Relaxed structures from a DFT study of one Bi atom on free-standing monolayer 1H-MoS2 with a vacancy of one Mo and all its six S neighbours

They can include metastable forms and reference structures, such as a clean host or a free molecule. Learned potentials proposed many of the starting structures, and made any amorphous part.

A slab (BiMo26S48, net moment 1 μB), relaxed in r2SCAN+rVV10:
75
Lattice="14.2758 8.2421 0 -14.2758 8.2421 0 0 0 17" pbc="T T F"
S 3.026 1.748 6.947
S 9.645 7.348 6.947
S 11.281 9.966 6.943
S -3.09 12.925 6.947
S -0.005 13.025 6.944
S -4.74 4.54 6.954
S -1.551 4.453 6.95
S 1.541 4.45 6.95
S 4.738 4.548 6.951
S 7.948 4.59 6.952
S -6.372 7.331 6.955
S -3.166 7.302 6.954
S -0.003 7.3 6.953
S 3.161 7.3 6.955
S 6.372 7.333 6.954
S -9.649 7.354 6.951
S -7.968 10.073 6.951
S -4.74 10.096 6.954
S -1.566 10.112 6.952
S 1.561 10.11 6.954
S 4.74 10.092 6.954
S 7.974 10.074 6.953
S 6.32 12.833 6.953
S 3.08 12.915 6.951
Mo 1.449 2.649 8.501
Mo -1.437 2.654 8.5
Mo 4.702 2.717 8.5
Mo -3.147 5.441 8.5
Mo -0.004 5.429 8.5
Mo 3.143 5.44 8.5
Mo -6.348 5.486 8.5
Mo 6.346 5.488 8.5
Mo 9.566 5.525 8.5
Mo 11.263 8.138 8.5
Mo -11.254 8.177 8.501
Mo -7.992 8.246 8.5
Mo -4.76 8.244 8.5
Mo -1.58 8.246 8.5
Mo 1.576 8.244 8.5
Mo 4.758 8.241 8.5
Mo 7.993 8.246 8.5
Bi 14.251 8.239 8.502
Mo 9.586 10.946 8.5
Mo -6.35 10.995 8.5
Mo -3.139 11.044 8.5
Mo 3.138 11.038 8.5
Mo 6.35 10.994 8.5
Mo -0.005 11.069 8.5
Mo 4.699 13.768 8.5
Mo -1.595 13.929 8.5
Mo 1.576 13.909 8.501
S -4.74 4.54 10.045
S 4.738 4.548 10.049
S 7.948 4.59 10.048
S -6.372 7.331 10.045
S -3.166 7.302 10.046
S -0.003 7.301 10.047
S 3.161 7.3 10.045
S 6.372 7.333 10.046
S -9.649 7.354 10.05
S -7.968 10.074 10.048
S -4.74 10.096 10.046
S -1.566 10.112 10.047
S 1.561 10.11 10.046
S 4.74 10.092 10.046
S 7.974 10.074 10.047
S 6.32 12.833 10.047
S 3.08 12.915 10.05
S 3.027 1.749 10.053
S -1.551 4.453 10.05
S 1.541 4.451 10.05
S 9.645 7.348 10.053
S 11.281 9.966 10.057
S -3.091 12.925 10.053
S -0.005 13.024 10.056
